Relaxed surfaces of Tl2AlGaTe4 (I-42m)

Miller indices refer to the conventional cell with roughly a = 8.5 Å, c = 6.8 Å. A slab's termination, or an adsorbate's site, needn't be the most stable one. Unless it was free, the lattice is the bulk crystal's, which may come from another functional.

A (110) slab (3 Al, 3 Ga, 12 Te and 6 Tl atoms), relaxed in r2SCAN+rVV10:
24
Lattice="6.826 0 0 3.413 6.0078 0 0 0 32.4235" pbc="T T F"
Tl 6.808 3.009 7.587
Te 5.114 0.008 8.163
Ga 3.431 0.023 10.186
Te 1.678 2.008 10.201
Te 5.135 3.996 10.205
Al 10.214 5.983 10.175
Te 8.538 6.004 12.222
Tl 3.419 3.008 13.22
Tl 6.83 2.992 13.199
Te 1.717 0.001 14.188
Ga 0.01 0.003 16.212
Te 5.122 2.024 16.212
Te 8.543 3.986 16.212
Al 6.834 6.006 16.212
Te 1.717 0.001 18.236
Tl 3.419 3.008 19.203
Tl 6.83 2.992 19.225
Te 8.538 6.004 20.201
Ga 3.431 0.023 22.237
Te 1.678 2.008 22.223
Te 5.135 3.996 22.218
Al 10.214 5.983 22.248
Te 5.114 0.008 24.261
Tl 6.808 3.009 24.837

A (110) slab (3 Al, 3 Ga, 12 Te and 6 Tl atoms), relaxed in r2SCAN+rVV10 with the first 11 atoms held:
24
Lattice="6.826 0 0 3.413 6.0078 0 0 0 31.443" pbc="T T F"
Te 5.122 0 12.227
Tl 3.413 3.004 13.208
Tl 6.826 3.004 13.208
Te 1.709 0 14.188
Ga 0 0 16.212
Al 3.413 0 16.212
Te 5.117 2.023 16.212
Te 8.53 3.984 16.212
Te 1.709 0 18.235
Tl 3.413 3.004 19.216
Tl 6.826 3.004 19.216
Tl 3.343 3.003 7.422
Tl 6.756 3.005 7.422
Te 5.111 0 8.093
Te 1.676 2.02 10.126
Te 5.089 3.988 10.126
Ga 3.429 0 10.214
Al 6.771 0 10.186
Te 5.112 0 19.986
Ga 3.403 0 22.061
Al 6.809 0 22.056
Te 1.694 2.02 22.085
Te 5.107 3.988 22.085
Te 5.105 0 24.014

A (100) slab (3 Al, 3 Ga, 12 Te and 6 Tl atoms), relaxed in r2SCAN+rVV10:
24
Lattice="6.826 0 0 0 8.4964 0 0 0 25.7579" pbc="T T F"
Te 1.703 1.429 7.196
Te 5.123 7.068 7.196
Al 0 0 8.585
Ga 3.413 0 8.576
Tl 0 4.248 8.774
Tl 3.413 4.248 8.771
Te 5.121 1.429 10.065
Te 1.705 7.068 10.065
Te 1.71 2.82 11.442
Te 5.116 5.676 11.442
Tl 0 0 12.879
Tl 3.413 0 12.879
Ga 0 4.248 12.879
Al 3.413 4.248 12.879
Te 5.116 2.82 14.316
Te 1.71 5.676 14.316
Te 1.705 1.429 15.692
Te 5.121 7.068 15.692
Tl 0 4.248 16.984
Tl 3.413 4.248 16.987
Al 0 0 17.173
Ga 3.413 0 17.182
Te 5.123 1.429 18.562
Te 1.703 7.068 18.562

A (310) slab (4 Al, 4 Ga, 16 Te and 8 Tl atoms), relaxed in r2SCAN+rVV10 with the first 10 atoms held:
32
Lattice="6.826 0 0 3.413 13.4339 0 0 0 26.0799" pbc="T T F"
Ga 3.413 8.06 11.697
Al 6.826 8.06 11.697
Te 1.709 1.782 12.574
Te 1.704 6.251 12.601
Tl 3.413 12.091 13.04
Tl 6.826 12.091 13.04
Te 5.117 4.497 13.478
Te 5.122 8.965 13.506
Al 3.413 2.687 14.383
Ga 6.826 2.687 14.383
Te 8.528 12.561 7.048
Te 1.703 1.882 7.935
Tl 3.334 9.74 7.904
Tl 6.749 9.609 7.975
Ga 3.414 0.117 8.819
Al 6.819 0.113 8.808
Te 5.131 7.205 9.833
Te 5.111 11.725 9.806
Tl 3.43 3.898 10.588
Tl 6.858 3.867 10.557
Te 5.124 0.895 10.68
Te 8.527 9.877 10.736
Te 8.524 9.785 15.044
Te 5.119 0.882 15.221
Tl 3.375 6.861 15.67
Tl 6.812 6.911 15.71
Te 5.109 12.515 15.974
Te 1.707 3.615 16.132
Al 3.395 10.727 16.942
Ga 6.816 10.735 16.961
Te 5.099 8.902 17.83
Te 8.525 11.529 18.693

A (321) slab (5 Al, 5 Ga, 20 Te and 10 Tl atoms), relaxed in r2SCAN+rVV10 with the first 16 atoms held:
40
Lattice="6.9096 0 0 -1.5197 16.008 0 0 0 24.8334" pbc="T T F"
Te 0.918 2.299 10.562
Ga 5.224 2.751 10.745
Tl 4.464 10.755 10.745
Te -0.678 13.876 10.951
Te 1.008 10.389 11.655
Al 3.538 5.501 11.859
Tl 2.778 13.505 11.859
Te 0.937 5.948 12.04
Te 4.456 7.801 12.79
Tl 2.612 0.248 12.973
Ga 1.852 8.252 12.973
Te 4.379 3.369 13.178
Te 4.546 15.89 13.882
Tl 0.926 2.999 14.086
Al 0.166 11.003 14.086
Te 4.475 11.449 14.267
Te -0.754 15.394 7.172
Tl 2.601 2.009 7.62
Te -0.788 10.989 7.632
Al 1.672 10.559 8.213
Te 2.768 12.872 8.352
Ga 0.167 13.317 8.493
Te 2.786 8.35 8.571
Tl 1.253 5.317 8.71
Te 4.438 4.911 9.442
Tl -0.62 8.085 9.62
Al -1.514 15.979 9.593
Te 4.319 0.452 9.838
Te 1.079 13.298 14.983
Tl 5.972 5.642 15.224
Ga 5.39 13.786 15.234
Te 0.953 8.851 15.394
Tl 4.158 8.449 16.109
Te 2.597 5.403 16.235
Al 5.23 0.445 16.344
Te 2.628 0.881 16.486
Ga 3.695 3.204 16.676
Te 6.168 2.766 17.214
Tl 2.802 11.751 17.207
Te 4.642 14.376 17.658
